Relaxed surfaces of MnLiP (Pbam)

Miller indices refer to the conventional cell with roughly a = 11.7 Å, b = 8.2 Å, c = 4.1 Å. A slab's termination, or an adsorbate's site, needn't be the most stable one. Unless it was free, the lattice is the bulk crystal's, which may come from another functional.

A (110) slab (16 Li, 16 Mn and 16 P atoms), relaxed in r2SCAN:
48
Lattice="4.0959 0 0 0 14.2578 0 0 0 26.126" pbc="T T F"
Li 0 13.098 7.24
Li 2.048 2.351 7.261
Li 0 5.938 7.251
Mn 2.048 9.608 7.455
P 2.048 4.708 8.03
P 0 8.471 7.984
P 2.048 11.899 8.12
P 0 1.158 8.156
Li 2.048 7.09 8.78
Mn 0 3.577 8.861
Mn 0 10.748 8.895
Mn 2.048 14.251 8.953
Mn 2.048 4.799 10.456
Mn 0 8.331 10.511
Mn 0 1.233 10.565
Li 2.048 11.89 10.664
P 0 3.628 11.268
P 2.048 7.172 11.283
P 2.048 0.105 11.399
P 0 10.564 11.387
Mn 2.048 9.426 12.249
Li 0 13.053 12.199
Li 2.048 2.497 12.253
Li 0 5.957 12.258
Mn 2.048 0.1 13.877
Li 0 3.569 13.869
Li 2.048 7.029 13.873
Li 0 10.731 13.927
P 2.048 9.421 14.727
P 0 13.22 14.739
P 2.048 2.354 14.843
P 0 5.899 14.858
Li 2.048 11.894 15.462
Mn 0 1.195 15.616
Mn 0 8.293 15.561
Mn 2.048 4.727 15.67
Mn 2.048 9.533 17.173
Mn 0 13.035 17.231
Li 2.048 2.436 17.346
Mn 0 5.949 17.265
P 0 8.369 17.97
P 2.048 11.885 18.006
P 0 1.055 18.142
P 2.048 4.818 18.096
Mn 2.048 14.176 18.672
Li 0 3.589 18.875
Li 2.048 7.175 18.865
Li 0 10.686 18.887

A (010) slab (16 Li, 16 Mn and 16 P atoms), relaxed in r2SCAN:
48
Lattice="4.0959 0 0 0 11.6542 0 0 0 30.67" pbc="T T F"
P 0 0.265 7.224
Li 2.048 1.805 7.159
Mn 2.048 10.653 7.325
Mn 0 1.649 9.229
Li 0 4.435 9.226
P 2.048 9.043 9.185
P 2.048 3.068 9.268
Li 0 7.634 9.346
Mn 0 10.463 9.317
Mn 2.048 4.505 11.231
Li 2.048 7.445 11.209
Mn 2.048 10.369 11.249
P 0 0.144 11.254
Li 2.048 1.653 11.342
P 0 5.952 11.269
Li 0 1.715 13.284
Mn 0 4.645 13.301
Mn 0 7.529 13.255
P 2.048 8.925 13.254
P 2.048 3.25 13.362
Li 0 10.461 13.383
P 0 6.214 15.256
Mn 2.048 7.633 15.335
Li 2.048 10.531 15.304
Mn 2.048 1.805 15.381
Li 2.048 4.705 15.412
P 0 0.387 15.46
Li 0 4.634 17.334
Li 0 7.542 17.433
P 2.048 9.077 17.354
Mn 0 10.472 17.415
Mn 0 1.702 17.461
P 2.048 3.099 17.463
P 0 0.125 19.447
Li 2.048 7.481 19.375
Li 2.048 1.618 19.507
Mn 2.048 4.543 19.467
P 0 5.971 19.462
Mn 2.048 10.333 19.485
Li 0 1.807 21.371
Mn 0 4.637 21.4
P 2.048 8.896 21.448
P 2.048 3.216 21.531
Mn 0 7.477 21.488
Li 0 10.263 21.491
Mn 2.048 4.825 23.391
P 0 6.092 23.493
Li 2.048 7.632 23.557

A (120) slab (24 Li, 24 Mn and 24 P atoms), relaxed in r2SCAN with the first 37 atoms held:
72
Lattice="4.0959 0 0 0 24.7133 0 0 0 28.8552" pbc="T T F"
P 0 13.183 11.542
Li 2.048 11.71 11.907
Li 0 17.842 11.942
Mn 0 5.501 12.014
Mn 2.048 23.933 12.005
P 2.048 4.192 12.503
P 2.048 16.424 12.547
Li 0 2.708 12.921
Mn 2.048 8.993 12.915
Li 2.048 21.185 12.923
Mn 0 15.097 12.987
P 0 7.634 13.329
P 0 19.809 13.562
Mn 0 12.346 13.904
Li 0 0.022 13.97
Li 2.048 6.258 13.969
Mn 2.048 18.45 13.976
P 2.048 11.019 14.344
P 2.048 23.251 14.388
Mn 2.048 3.51 14.887
Li 0 9.601 14.949
Mn 0 21.942 14.877
Li 2.048 15.733 14.984
P 0 14.26 15.349
P 0 2.191 15.416
Li 2.048 0.718 15.781
Li 0 6.851 15.816
Mn 2.048 12.942 15.878
Mn 0 19.223 15.888
P 2.048 5.432 16.42
P 2.048 17.914 16.376
Li 2.048 10.194 16.796
Li 0 16.43 16.795
Mn 2.048 22.715 16.788
Mn 0 4.106 16.86
P 0 21.356 17.203
P 0 8.817 17.435
Mn 2.048 0.695 7.447
P 0 24.177 7.68
Li 2.048 22.671 8.098
Li 0 4.111 8.168
P 2.048 2.73 8.698
Mn 0 1.414 9.147
Li 2.048 7.502 9.155
P 0 6.109 9.682
Mn 0 23.392 10.047
Mn 2.048 4.76 10.12
Li 0 10.94 10.129
P 2.048 22.043 10.497
P 2.048 9.573 10.555
Mn 0 8.243 11.016
Li 2.048 2.018 11.137
Li 0 20.878 11.182
Mn 2.048 14.422 11.276
P 0 0.572 11.508
Mn 0 1.339 17.77
Li 0 13.521 17.79
Li 2.048 19.977 17.756
Mn 2.048 7.468 17.881
P 2.048 0.023 18.226
P 2.048 12.23 18.264
Li 0 23.337 18.737
Mn 0 10.911 18.754
Li 2.048 4.82 18.857
P 0 3.285 19.259
Mn 2.048 2.051 19.478
Mn 0 8.208 19.757
P 2.048 6.897 20.246
Mn 2.048 11.434 20.527
Li 0 5.498 20.657
P 0 10.324 21.11
Li 2.048 8.881 21.721
